Relaxed point defects in K3Na2Hf4Au3O12 (C2/m)

Each is one defect in a periodic cell, named by the atoms that it adds and removes. Nearby atoms may have rearranged, and its site needn't be the most stable one. Unless it was free, the lattice is the bulk crystal's, which may come from another functional.

O in place of one Au atom (Au8Hf12K9Na6O37, charge -4, atomic moments summing to 0.8 μB), loosely relaxed in r2SCAN:
72
Lattice="8.5739 4.9518 -0.0262 8.5739 -4.9518 -0.0262 -0.0265 0 -12.3416" pbc="T T T"
K 8.563 -4.895 -12.268
K 14.315 -1.473 -12.282
K 8.523 -1.393 -12.302
K 5.64 0.116 -12.298
K 11.443 0.086 -12.323
K 2.803 1.592 -12.328
K 14.275 1.589 -12.32
K 8.637 1.574 -12.061
O 10.919 2.063 -10.571
O 7.784 -3.037 -10.437
O 4.941 -1.855 -10.361
O 10.656 -1.814 -10.413
O 7.173 -0.074 -10.446
O 1.723 0.033 -10.377
O 13.128 0.021 -10.387
O 4.933 1.915 -10.361
O 7.607 3.384 -10.353
O 8.838 1.404 -9.429
Hf 9.537 -3.35 -9.304
Hf 6.698 -1.618 -9.298
Hf 12.457 -1.649 -9.329
Hf 12.404 1.686 -9.329
Hf 9.46 3.284 -9.199
Hf 6.891 1.732 -9.141
Na 3.844 0.036 -9.015
Na 15.315 -0.038 -8.783
Na 9.735 -0.311 -8.748
O 5.616 -3.049 -8.152
O 11.307 -3.017 -8.203
O 8.419 -1.962 -8.181
O 6.005 0.029 -8.174
O 11.824 0.029 -8.163
O 0.397 0.115 -8.152
O 11.314 3.083 -8.181
O 5.498 3.055 -8.097
O 8.037 2.789 -7.666
Au 8.574 1.02 -6.434
Au 11.417 -3.057 -6.168
Au 5.731 0.053 -6.156
Au 11.498 3.129 -6.161
Au 5.756 -3.1 -6.125
Au 8.571 -1.735 -6.134
Au 11.419 0.075 -6.132
Au 5.634 3.194 -6.072
Na 8.706 4.308 -6.081
O 5.871 -3.01 -4.087
O 11.583 -2.928 -4.143
O 8.71 -1.847 -4.069
O 16.8 0.044 -4.066
O 5.437 0.07 -4.125
O 11.137 0.076 -4.073
O 11.606 3.047 -4.142
O 8.728 2.055 -4.016
O 5.854 3.16 -4.045
Na 7.646 0.101 -3.435
Na 13.323 0.081 -3.358
Hf 7.664 -3.304 -2.996
Hf 4.757 -1.577 -2.998
Hf 10.463 -1.604 -3.008
Hf 4.746 1.711 -3.016
Hf 10.423 1.769 -2.992
Hf 7.673 3.385 -2.943
O 6.509 -1.81 -1.897
O 12.243 -1.824 -1.899
O 4.117 0.075 -1.925
O 9.776 0.069 -1.919
O 15.457 0.09 -1.851
O 6.494 1.933 -1.881
O 12.266 1.975 -1.891
O 9.362 -2.936 -1.822
O 9.362 3.081 -1.729
K 2.882 -1.345 -0.029

K in place of one O atom (Au9Hf12K10Na6O35, charge +1), loosely relaxed in r2SCAN:
72
Lattice="8.5739 4.9518 -0.0262 8.5739 -4.9518 -0.0262 -0.0265 0 -12.3416" pbc="T T T"
K 2.837 -1.532 -12.323
K 17.112 0.001 -12.332
K 2.836 1.532 -12.326
O 13.013 0.008 -10.472
O 7.722 -3.046 -10.426
O 4.837 -1.875 -10.422
O 10.53 -1.863 -10.441
O 7.301 0.005 -10.408
O 4.837 1.884 -10.426
O 10.527 1.868 -10.438
O 7.721 3.056 -10.424
O 1.504 0.004 -10.172
Na 15.092 0.006 -9.581
Hf 9.473 -3.19 -9.298
Hf 6.607 -1.633 -9.312
Hf 12.359 -1.633 -9.343
Hf 6.605 1.642 -9.311
Hf 12.357 1.644 -9.334
Hf 9.473 3.198 -9.297
Na 9.486 0.004 -9.159
Na 3.727 0.006 -9.031
O 5.576 -3.136 -8.279
O 11.292 -3.041 -8.277
O 11.619 0.003 -8.273
O 5.571 3.144 -8.28
O 11.29 3.059 -8.275
O 8.4 -1.771 -8.241
O 5.888 0.004 -8.23
O 8.398 1.78 -8.24
Au 16.642 0.01 -7.495
Au 11.75 -2.78 -6.286
Au 11.779 2.762 -6.289
Au 5.855 -3.257 -6.24
Au 8.57 -1.801 -6.207
Au 5.668 -0.002 -6.206
Au 11.325 -0.002 -6.245
Au 8.566 1.795 -6.206
Au 5.841 3.252 -6.242
K 1.604 -0.027 -5.497
O 5.9 -3.09 -4.191
O 11.622 -3.023 -4.222
O 8.737 -1.924 -4.184
O 5.462 -0.004 -4.187
O 11.157 -0.003 -4.21
O 8.738 1.919 -4.184
O 11.628 3.009 -4.219
O 5.898 3.085 -4.192
O 16.883 -0.002 -4.051
Na 13.352 -0.002 -3.468
Na 7.657 -0.003 -3.439
Hf 7.64 -3.342 -3.067
Hf 4.802 -1.661 -3.089
Hf 10.499 -1.655 -3.1
Hf 10.499 1.649 -3.098
Hf 4.801 1.655 -3.094
Hf 7.64 3.337 -3.069
Na 1.91 -0.001 -2.797
O 6.531 -1.871 -1.968
O 12.261 -1.899 -1.984
O 4.053 -0.003 -2.014
O 9.781 -0.003 -2.036
O 6.53 1.865 -1.972
O 12.261 1.894 -1.978
O 9.434 -3.071 -1.949
O 15.456 -0.003 -1.94
O 9.435 3.067 -1.95
K 8.53 -1.506 -0.069
K 14.236 -1.538 -0.112
K 5.706 0.001 -0.051
K 11.401 0.002 -0.073
K 8.53 1.51 -0.066
K 14.239 1.539 -0.105

K in place of one O atom (Au9Hf12K10Na6O35, charge +3), loosely relaxed in r2SCAN:
72
Lattice="8.5739 4.9518 -0.0262 8.5739 -4.9518 -0.0262 -0.0265 0 -12.3416" pbc="T T T"
K 8.54 1.612 -12.358
O 7.79 -3.01 -10.471
O 4.96 -1.884 -10.51
O 1.6 0.049 -10.472
O 10.654 1.968 -10.49
O 10.776 -1.892 -10.402
O 7.275 0.135 -10.378
O 13.044 -0.02 -10.28
O 7.747 3.038 -10.253
K 4.086 0.454 -10.032
Na 9.555 0.03 -9.362
Hf 12.417 1.777 -9.391
Hf 9.62 3.386 -9.357
Hf 9.495 -3.288 -9.336
Hf 6.698 -1.673 -9.329
Na 15.207 -0.073 -9.079
Hf 12.173 -1.37 -9.008
Hf 7.021 1.592 -8.979
O 5.436 2.81 -8.507
O 5.621 -3.071 -8.284
O 8.508 -1.771 -8.312
O 11.405 3.235 -8.291
O 11.258 -3.075 -8.207
O 6.051 -0.053 -8.155
O 0.27 0.038 -8.24
O 11.498 0.257 -8.185
O 8.784 1.803 -8.185
Na 3.876 0.097 -7.402
Au 5.646 2.987 -6.364
Au 8.546 -4.937 -6.25
Au 5.715 -3.144 -6.246
Au 11.263 -2.912 -6.152
Au 8.566 -1.731 -6.244
Au 11.327 0.088 -6.164
Au 11.352 3.026 -6.209
Au 6.096 -0.033 -6.062
Au 8.657 1.745 -6.149
O 16.837 -0.005 -4.275
O 5.829 3.036 -4.306
O 5.804 -3.078 -4.227
O 11.517 -3.041 -4.167
O 8.676 -1.848 -4.212
O 11.128 0.015 -4.165
O 11.515 3.055 -4.197
O 5.53 0.008 -4.12
O 8.666 1.839 -4.145
Na 1.867 0.004 -3.482
Na 13.322 -0.013 -3.487
Na 7.637 -0.006 -3.291
Hf 7.584 -3.305 -3.156
Hf 4.741 -1.661 -3.137
Hf 10.436 -1.622 -3.097
Hf 4.744 1.67 -3.119
Hf 10.446 1.663 -3.055
Hf 7.583 3.313 -3.143
O 15.438 -0.004 -2.09
O 9.333 -3.059 -2.027
O 6.513 -1.905 -2.024
O 12.236 -1.868 -1.995
O 4.049 0.015 -2.033
O 9.75 0.012 -1.968
O 6.483 1.942 -1.989
O 12.239 1.896 -2.006
O 9.348 3.103 -2.006
K 5.92 -0.078 -0.298
K 2.621 1.509 -0.272
K 2.807 -1.497 -0.16
K 14.252 1.5 -0.152
K 8.576 -1.505 -0.104
K 14.208 -1.535 -0.086
K 11.482 0.015 -0.054
K 17.045 -0.012 -0.096

K in place of one O atom (Au9Hf12K10Na6O35, charge -1), loosely relaxed in r2SCAN:
72
Lattice="8.5739 4.9518 -0.0262 8.5739 -4.9518 -0.0262 -0.0265 0 -12.3416" pbc="T T T"
K 11.373 -0.004 -12.372
K 17.05 -0.001 -12.363
K 2.816 -1.502 -12.345
K 2.817 1.504 -12.34
O 7.685 -3.058 -10.456
O 10.497 -1.874 -10.491
O 13.117 -0.002 -10.486
O 10.501 1.873 -10.501
O 7.687 3.051 -10.454
O 4.85 -1.848 -10.449
O 7.335 -0.004 -10.407
O 4.849 1.845 -10.442
O 1.456 -0.002 -10.278
Hf 6.592 -1.662 -9.366
Na 15.124 -0.002 -9.428
Hf 6.595 1.656 -9.365
Hf 9.512 -3.214 -9.337
Hf 12.307 -1.637 -9.278
Hf 12.308 1.628 -9.294
Hf 9.516 3.208 -9.339
Na 3.787 -0.004 -9.203
Na 9.394 -0.004 -9.175
O 11.489 0 -8.559
O 11.269 -3.171 -8.367
O 11.271 3.158 -8.364
O 5.581 -3.128 -8.267
O 5.594 3.127 -8.268
O 8.353 -1.886 -8.23
O 5.943 -0.003 -8.223
O 8.36 1.876 -8.231
Au 16.88 -0.002 -7.264
Au 10.143 -0.009 -6.264
Au 5.88 -3.195 -6.238
Au 8.453 -1.974 -6.192
Au 11.858 -1.884 -6.186
Au 5.779 0 -6.197
Au 11.812 1.925 -6.17
Au 8.474 1.983 -6.195
Au 5.909 3.196 -6.239
K 2.522 0.027 -6.041
O 5.906 -3.066 -4.205
O 8.731 -1.927 -4.174
O 5.471 0.001 -4.189
O 8.738 1.932 -4.176
O 5.915 3.062 -4.205
O 11.543 -3.141 -4.06
O 16.96 0.001 -4.114
O 11.543 3.148 -4.068
O 11.333 -0.001 -3.844
Na 13.444 -0.001 -3.423
Na 7.658 0.005 -3.33
Hf 7.678 -3.354 -3.07
Hf 4.763 -1.658 -3.071
Hf 10.538 -1.642 -3.056
Hf 10.54 1.641 -3.056
Hf 4.762 1.66 -3.069
Hf 7.681 3.356 -3.067
Na 1.902 -0.001 -3.034
O 6.54 -1.888 -1.977
O 4.102 0.001 -1.981
O 15.435 0 -1.993
O 6.542 1.89 -1.974
O 9.39 -3.096 -1.906
O 12.285 -1.907 -1.9
O 9.655 0.003 -1.95
O 12.285 1.91 -1.904
O 9.392 3.096 -1.904
K 8.524 -1.519 -0.074
K 14.245 -1.532 -0.082
K 5.762 0 -0.078
K 8.525 1.516 -0.073
K 14.243 1.528 -0.088

K in place of one O atom (Au9Hf12K10Na6O35, charge -3), loosely relaxed in r2SCAN:
72
Lattice="8.5739 4.9518 -0.0262 8.5739 -4.9518 -0.0262 -0.0265 0 -12.3416" pbc="T T T"
K 17 0.001 -12.39
K 2.811 -1.496 -12.315
K 11.363 -0.002 -12.33
K 2.81 1.504 -12.314
O 7.645 -3.054 -10.509
O 10.459 -1.852 -10.517
O 4.835 -1.828 -10.452
O 13.108 0.005 -10.464
O 4.834 1.826 -10.452
O 10.467 1.856 -10.519
O 7.653 3.057 -10.515
O 1.38 0.002 -10.371
O 7.337 -0.001 -10.422
Na 15.131 0.006 -9.491
Hf 9.49 -3.21 -9.393
Hf 6.588 -1.661 -9.371
Hf 6.594 1.669 -9.373
Hf 9.493 3.212 -9.393
Na 3.819 -0.001 -9.286
Hf 12.305 -1.651 -9.213
Na 9.369 -0.003 -9.159
Hf 12.297 1.646 -9.223
O 11.444 -0.002 -8.602
O 11.25 -3.27 -8.506
O 11.252 3.266 -8.498
O 5.641 3.172 -8.352
O 5.626 -3.157 -8.33
O 8.357 -1.882 -8.272
O 8.367 1.879 -8.282
O 5.947 0.005 -8.224
Au 16.85 -0.002 -7.34
Au 11.965 -2.036 -6.284
Au 11.898 2.001 -6.284
Au 5.954 -3.233 -6.241
Au 8.482 -1.97 -6.187
Au 5.762 0.012 -6.183
Au 10.303 -0.04 -6.206
Au 8.526 1.961 -6.189
Au 6.009 3.265 -6.248
K 2.47 -0.005 -6.03
O 5.916 -3.037 -4.153
O 5.467 0.003 -4.158
O 8.719 -1.899 -4.118
O 16.968 -0.001 -4.073
O 8.728 1.899 -4.109
O 5.923 3.038 -4.142
O 11.522 -3.178 -3.966
O 11.524 3.176 -3.968
O 11.339 0.002 -3.798
Na 13.46 -0.001 -3.582
Na 7.649 0.001 -3.302
Hf 7.67 -3.343 -3.054
Hf 7.673 3.339 -3.051
Hf 4.752 -1.659 -3.039
Hf 10.536 -1.649 -3.039
Na 1.894 0 -2.976
Hf 10.536 1.649 -3.032
Hf 4.755 1.666 -3.042
O 15.408 0.001 -1.995
O 9.385 -3.098 -1.867
O 6.546 -1.881 -1.918
O 12.283 -1.908 -1.857
O 4.116 0.001 -1.927
O 9.651 -0.001 -1.916
O 6.548 1.877 -1.911
O 12.285 1.913 -1.853
O 9.39 3.103 -1.859
K 8.516 -1.505 -0.065
K 14.213 -1.52 -0.067
K 5.77 0.002 -0.06
K 8.522 1.503 -0.062
K 14.214 1.523 -0.068

K in place of one O atom (Au9Hf12K10Na6O35, charge +2, atomic moments summing to 0.6 μB), loosely relaxed in r2SCAN:
72
Lattice="8.5739 4.9518 -0.0262 8.5739 -4.9518 -0.0262 -0.0265 0 -12.3416" pbc="T T T"
K 14.23 -1.537 -12.384
K 8.55 1.589 -12.367
O 7.769 -3.04 -10.462
O 4.976 -1.938 -10.515
O 1.546 0.044 -10.473
O 10.648 1.967 -10.485
O 10.654 -1.856 -10.412
O 7.353 0.057 -10.395
O 13.061 0.012 -10.347
O 7.761 3.076 -10.336
K 3.987 0.293 -9.98
Hf 12.413 1.736 -9.391
Hf 9.578 3.37 -9.36
Hf 9.483 -3.282 -9.336
Hf 6.701 -1.672 -9.337
Na 9.531 0.01 -9.254
Hf 12.244 -1.454 -9.16
Na 15.219 -0.042 -9.084
Hf 6.899 1.626 -9.141
O 5.491 2.92 -8.389
O 5.602 -3.063 -8.265
O 8.472 -1.819 -8.272
O 11.379 3.206 -8.289
O 11.277 -3.075 -8.235
O 0.272 0.027 -8.224
O 6.034 -0.024 -8.192
O 11.566 0.158 -8.228
O 8.646 1.825 -8.229
Na 3.867 0.072 -7.389
Au 5.672 3.065 -6.299
Au 8.562 -4.937 -6.237
Au 5.707 -3.138 -6.233
Au 11.277 -2.91 -6.17
Au 8.557 -1.74 -6.224
Au 11.361 0.067 -6.195
Au 8.625 1.756 -6.179
Au 11.33 3.004 -6.21
Au 6.109 -0.001 -6.081
O 16.859 0.006 -4.26
O 5.831 3.07 -4.252
O 5.813 -3.074 -4.213
O 11.528 -3.04 -4.175
O 8.677 -1.833 -4.197
O 11.135 0.022 -4.187
O 8.676 1.854 -4.164
O 11.524 3.067 -4.198
O 5.532 0.018 -4.128
Na 1.885 0.013 -3.451
Na 13.322 0.001 -3.457
Na 7.638 0.011 -3.275
Hf 7.596 -3.296 -3.145
Hf 4.749 -1.648 -3.131
Hf 10.449 -1.618 -3.105
Hf 4.755 1.681 -3.108
Hf 10.454 1.666 -3.076
Hf 7.594 3.317 -3.134
O 15.459 0.007 -2.089
O 9.354 -3.052 -2.022
O 6.517 -1.892 -2.018
O 12.242 -1.851 -2.011
O 4.048 0.02 -2.036
O 9.759 0.018 -1.983
O 6.508 1.929 -1.993
O 12.241 1.9 -2.009
O 9.365 3.099 -2.006
K 11.251 -3.4 -0.239
K 2.805 -1.488 -0.155
K 5.895 -0.047 -0.243
K 14.259 1.487 -0.153
K 8.579 -1.51 -0.076
K 11.479 0.008 -0.059
K 17.056 -0.002 -0.099

K in place of one O atom (Au9Hf12K10Na6O35, charge -2, atomic moments summing to 0.8 μB), loosely relaxed in r2SCAN:
72
Lattice="8.5739 4.9518 -0.0262 8.5739 -4.9518 -0.0262 -0.0265 0 -12.3416" pbc="T T T"
K 17.02 0.001 -12.379
K 2.814 -1.495 -12.322
K 11.368 -0.001 -12.341
K 2.814 1.504 -12.322
O 7.662 -3.053 -10.48
O 10.478 -1.865 -10.499
O 13.117 0.003 -10.462
O 10.484 1.867 -10.502
O 7.667 3.054 -10.485
O 4.842 -1.838 -10.443
O 7.335 -0.001 -10.414
O 4.841 1.837 -10.442
O 1.409 0.001 -10.329
Na 15.132 0.004 -9.464
Hf 9.499 -3.213 -9.363
Hf 6.59 -1.659 -9.366
Hf 6.595 1.663 -9.367
Hf 9.502 3.212 -9.363
Hf 12.305 -1.642 -9.236
Na 3.805 -0.001 -9.246
Na 9.377 -0.004 -9.162
Hf 12.3 1.638 -9.246
O 11.457 -0.002 -8.582
O 11.258 -3.232 -8.439
O 11.26 3.226 -8.433
O 5.61 -3.14 -8.291
O 8.366 1.874 -8.255
O 5.624 3.153 -8.305
O 8.357 -1.881 -8.248
O 5.946 0.004 -8.221
Au 16.856 -0.005 -7.321
Au 11.913 -1.984 -6.266
Au 11.869 1.957 -6.264
Au 5.922 -3.192 -6.238
Au 8.468 -1.985 -6.188
Au 5.765 0.008 -6.188
Au 10.219 -0.028 -6.211
Au 8.498 1.982 -6.189
Au 5.955 3.213 -6.245
K 2.487 -0.003 -6.021
O 5.917 -3.041 -4.185
O 5.469 0.002 -4.172
O 5.925 3.043 -4.181
O 8.726 -1.909 -4.148
O 16.965 0.001 -4.099
O 8.735 1.91 -4.141
O 11.533 -3.159 -4.011
O 11.536 3.157 -4.013
O 11.336 0.002 -3.821
Na 13.459 -0.001 -3.563
Na 7.652 0.002 -3.311
Hf 7.677 -3.347 -3.064
Hf 4.755 -1.656 -3.053
Hf 4.757 1.662 -3.057
Hf 7.681 3.346 -3.063
Hf 10.541 -1.645 -3.046
Na 1.901 0 -3
Hf 10.542 1.646 -3.041
O 4.11 0.002 -1.952
O 15.423 0.001 -2.002
O 9.388 -3.097 -1.887
O 6.544 -1.888 -1.945
O 12.282 -1.913 -1.876
O 9.654 0 -1.93
O 6.545 1.888 -1.942
O 12.283 1.919 -1.872
O 9.391 3.101 -1.882
K 8.52 -1.512 -0.067
K 14.224 -1.523 -0.079
K 5.769 0.002 -0.07
K 8.524 1.511 -0.066
K 14.224 1.525 -0.08

K in place of one Hf atom (Au9Hf11K10Na6O36, charge -3), loosely relaxed in r2SCAN:
72
Lattice="8.5739 4.9518 -0.0262 8.5739 -4.9518 -0.0262 -0.0265 0 -12.3416" pbc="T T T"
K 17.088 0.016 -12.377
K 2.849 -1.491 -12.346
K 8.583 1.488 -12.346
K 14.259 -1.458 -12.241
K 11.296 -0.128 -12.176
K 2.989 1.521 -12.154
O 10.227 -1.998 -10.58
O 13.145 0.338 -10.557
O 5.149 1.624 -10.582
O 10.588 1.929 -10.511
O 7.785 3.048 -10.502
O 7.568 -3.156 -10.432
O 4.883 -1.704 -10.442
O 7.502 -0.093 -10.403
O 1.598 -0.025 -10.444
Hf 9.444 -3.345 -9.355
Hf 6.711 1.625 -9.364
Hf 12.358 1.718 -9.381
Hf 6.642 -1.65 -9.339
Hf 9.509 3.299 -9.301
Na 15.093 0.005 -9.179
Na 9.565 -0.111 -9.129
Na 3.851 0.107 -9.136
K 12.356 -1.666 -9.03
O 8.606 1.748 -8.286
O 11.308 3.301 -8.302
O 8.61 4.852 -8.289
O 5.555 -3.035 -8.224
O 8.389 -1.9 -8.221
O 5.999 -0.009 -8.211
O 10.942 -3.475 -8.082
O 11.52 0.475 -8.102
O 6.059 2.994 -8.109
Au 17.044 -0.048 -6.283
Au 11.416 3.292 -6.264
Au 5.672 -3.146 -6.211
Au 8.544 -1.801 -6.205
Au 5.716 0.009 -6.204
Au 11.368 0.176 -6.156
Au 8.654 1.741 -6.243
Au 11.274 -3.322 -6.138
Au 5.893 3.118 -6.147
O 5.815 -3.1 -4.165
O 8.712 -1.858 -4.155
O 5.435 0.032 -4.158
O 16.872 -0.01 -4.214
O 8.695 1.878 -4.164
O 11.53 3.097 -4.189
O 11.561 -3.07 -4.117
O 11.168 -0.018 -4.122
O 5.814 3.094 -4.094
Na 1.886 0.008 -3.373
Na 7.613 0.002 -3.432
Na 13.327 0.005 -3.385
Hf 7.615 -3.303 -3.126
Hf 4.746 -1.638 -3.119
Hf 10.473 1.651 -3.086
Hf 7.613 3.302 -3.073
Hf 10.476 -1.657 -3.042
Hf 4.753 1.662 -3.025
O 9.376 -3.102 -1.995
O 6.541 -1.86 -2.046
O 4.075 -0.013 -1.976
O 9.766 0.005 -1.978
O 15.485 0.015 -2.038
O 12.246 1.9 -2.013
O 9.391 3.079 -1.972
O 12.239 -1.886 -1.931
O 6.542 1.894 -1.938
K 14.258 1.618 -0.082
K 8.492 -1.605 -0.033
K 5.834 -0.046 -0.048

Na in place of one O atom (Au9Hf12K9Na7O35, charge +1), loosely relaxed in r2SCAN:
72
Lattice="8.5739 4.9518 -0.0262 8.5739 -4.9518 -0.0262 -0.0265 0 -12.3416" pbc="T T T"
K 2.842 1.564 -12.316
O 7.719 -3.062 -10.482
O 4.851 -1.836 -10.487
O 7.336 0.025 -10.463
O 13.081 0.019 -10.467
O 10.589 1.913 -10.506
O 7.736 3.076 -10.476
O 1.631 0.037 -10.379
O 4.854 1.901 -10.408
O 10.632 -1.939 -10.288
Hf 9.392 -3.312 -9.354
Hf 6.613 -1.602 -9.379
Hf 12.448 -1.555 -9.36
Hf 6.667 1.667 -9.353
Hf 12.35 1.705 -9.396
Hf 9.489 3.301 -9.373
Na 3.781 0.037 -9.032
Na 15.195 0.055 -9.009
Na 9.529 -0.027 -8.919
O 5.536 -3.015 -8.277
O 8.327 -1.867 -8.268
O 6.006 0.023 -8.251
O 11.742 0.083 -8.262
O 8.432 1.875 -8.274
O 5.619 3.119 -8.256
O 11.255 3.062 -8.289
O 0.197 -0.018 -8.238
Au 11.081 -2.69 -7.225
Au 11.311 2.877 -6.265
Au 5.682 -3.136 -6.243
Au 8.5 -1.787 -6.231
Au -0.008 -0.001 -6.21
Au 5.949 0.005 -6.209
Au 11.503 -0.02 -6.229
Au 8.525 1.783 -6.235
Au 5.69 3.166 -6.217
Na 3.342 0.36 -5.546
O 5.83 -3.068 -4.209
O 8.697 -1.847 -4.209
O 5.42 0.036 -4.219
O 11.184 -0.007 -4.224
O 16.907 0.013 -4.244
O 8.673 1.858 -4.206
O 5.814 3.09 -4.188
O 11.531 3.124 -4.237
O 11.545 -3.084 -4.105
Na 7.606 0.011 -3.355
Na 13.337 0.02 -3.392
Hf 7.619 -3.288 -3.146
Hf 10.493 -1.67 -3.145
Hf 4.76 -1.641 -3.113
Na 1.854 0.016 -3.088
Hf 10.459 1.649 -3.144
Hf 4.726 1.707 -3.055
Hf 7.61 3.309 -3.135
O 15.493 0.02 -2.079
O 9.375 -3.058 -2.003
O 6.53 -1.859 -2.025
O 12.267 -1.822 -1.952
O 4.058 0.004 -2.016
O 9.777 0.032 -2.047
O 6.547 1.916 -1.985
O 12.245 1.901 -2.046
O 9.398 3.097 -2.035
K 8.572 -4.944 -0.075
K 2.854 -1.49 -0.07
K 8.568 -1.488 -0.095
K 14.318 -1.497 -0.074
K 5.719 0.034 -0.076
K 11.433 0.03 -0.098
K 8.582 1.54 -0.088
K 14.282 1.537 -0.123

Na in place of one O atom (Au9Hf12K9Na7O35, charge +3), loosely relaxed in r2SCAN:
72
Lattice="8.5739 4.9518 -0.0262 8.5739 -4.9518 -0.0262 -0.0265 0 -12.3416" pbc="T T T"
K -0.025 0 -12.291
O 10.603 -1.849 -10.567
O 10.602 1.851 -10.564
O 7.738 -3.033 -10.476
O 4.866 -1.874 -10.463
O 13.096 0.002 -10.494
O 4.866 1.875 -10.463
O 7.738 3.036 -10.473
O 7.334 0.001 -10.422
O 1.379 0.001 -9.962
Hf 9.538 -3.054 -9.458
Hf 9.538 3.057 -9.455
Hf 6.61 -1.627 -9.389
Hf 12.42 -1.619 -9.405
Hf 6.61 1.628 -9.387
Hf 12.419 1.621 -9.404
Na 15.227 0 -9.248
Na 3.707 0.004 -8.8
Na 9.481 0 -8.445
O 5.566 -3.088 -8.285
O 11.253 -2.945 -8.3
O 11.741 0.002 -8.272
O 11.254 2.951 -8.3
O 5.565 3.089 -8.285
O 8.374 -1.943 -8.227
O 5.972 0 -8.241
O 8.374 1.943 -8.225
Au 5.673 -3.121 -6.255
Au 11.548 -2.904 -6.293
Au 16.212 -0.005 -6.313
Au 11.548 2.911 -6.293
Au 5.668 3.12 -6.254
Au 8.559 -2.018 -6.217
Au 5.753 -0.003 -6.232
Au 11.509 0.003 -6.24
Au 8.555 2.015 -6.215
Na 1.661 0.003 -5.28
O 11.545 -3.133 -4.258
O 11.545 3.133 -4.259
O 5.864 -3.097 -4.229
O 8.728 -1.936 -4.221
O 5.479 -0.001 -4.238
O 11.2 0.001 -4.244
O 8.726 1.933 -4.219
O 5.863 3.095 -4.229
O 17.011 -0.002 -4.117
Na 7.655 -0.002 -3.456
Na 13.35 -0.001 -3.374
Hf 7.642 -3.322 -3.083
Hf 4.791 -1.651 -3.145
Hf 10.496 -1.655 -3.142
Hf 4.79 1.649 -3.144
Hf 10.495 1.654 -3.142
Hf 7.642 3.319 -3.083
Na 1.913 -0.002 -2.807
O 12.259 -1.902 -2.066
O 9.779 -0.001 -2.107
O 12.259 1.902 -2.067
O 9.416 -3.054 -1.977
O 6.539 -1.875 -2.037
O 4.085 -0.001 -2.049
O 15.489 -0.001 -2.02
O 6.538 1.873 -2.036
O 9.416 3.052 -1.976
K 2.921 -1.528 -0.079
K 8.545 -1.475 -0.126
K 14.281 -1.533 -0.136
K 5.752 0 -0.108
K 11.436 0.001 -0.132
K 2.921 1.527 -0.079
K 8.544 1.476 -0.123
K 14.281 1.533 -0.136

Na in place of one O atom (Au9Hf12K9Na7O35, charge -1), loosely relaxed in r2SCAN:
72
Lattice="8.5739 4.9518 -0.0262 8.5739 -4.9518 -0.0262 -0.0265 0 -12.3416" pbc="T T T"
O 4.863 -1.948 -10.484
O 13.109 -0.127 -10.488
O 10.496 1.697 -10.55
O 7.673 2.954 -10.493
O 7.678 -3.169 -10.446
O 1.556 -0.051 -10.422
O 7.326 -0.093 -10.406
O 4.835 1.767 -10.4
O 10.596 -2.063 -10.302
Hf 12.395 -1.634 -9.356
Hf 12.273 1.587 -9.361
Hf 9.493 3.187 -9.388
Hf 9.353 -3.421 -9.348
Hf 6.56 -1.709 -9.32
Hf 6.637 1.574 -9.349
Na 3.792 -0.062 -9.15
Na 15.158 -0.055 -9.084
Na 9.486 -0.115 -8.972
O 11.272 3.073 -8.554
O 5.497 -3.149 -8.254
O 11.678 -0.059 -8.319
O 8.399 1.786 -8.251
O 8.717 4.818 -8.283
O 8.319 -1.973 -8.241
O 5.973 -0.067 -8.205
O 5.589 3.031 -8.249
Au 11.131 -3.159 -7.211
Au 5.574 -3.17 -6.195
Au 8.52 -1.873 -6.202
Au 3.137 -0.536 -6.164
Au 8.463 1.623 -6.194
Au 5.786 3.084 -6.219
Au 8.551 4.855 -6.236
Na 11.758 -0.702 -6.111
Au 5.838 -0.015 -6.145
Au 11.158 1.953 -6.132
O 5.813 -3.089 -4.157
O 11.595 -3.012 -4.186
O 8.71 -1.916 -4.179
O 16.862 -0.049 -4.238
O 8.651 1.748 -4.157
O 5.834 3.055 -4.193
O 11.222 -0.068 -4.079
O 5.532 -0.04 -4.119
O 11.505 3.173 -3.826
Na 1.873 0.071 -3.407
Na 7.638 -0.068 -3.236
Na 13.36 -0.028 -3.246
Hf 7.611 -3.339 -3.091
Hf 10.517 -1.685 -3.084
Hf 4.715 1.629 -3.109
Hf 10.514 1.583 -3.12
Hf 7.629 3.232 -3.09
Hf 4.729 -1.689 -3.021
O 15.475 -0.048 -2.058
O 9.376 -3.159 -1.982
O 9.725 -0.065 -1.956
O 6.528 1.867 -1.984
O 9.332 2.993 -1.959
O 6.579 -1.948 -1.923
O 12.264 -1.922 -1.91
O 4.101 0.002 -1.95
O 12.32 1.729 -1.911
K 2.817 -1.601 -0.068
K 14.281 -1.615 -0.076
K 5.75 -0.056 -0.057
K 11.427 -0.072 -0.072
K 8.537 1.416 -0.08
K 14.293 1.426 -0.068
K 8.549 4.848 -0.095
K 8.589 -1.608 -0.036
K 2.844 1.446 -0.011
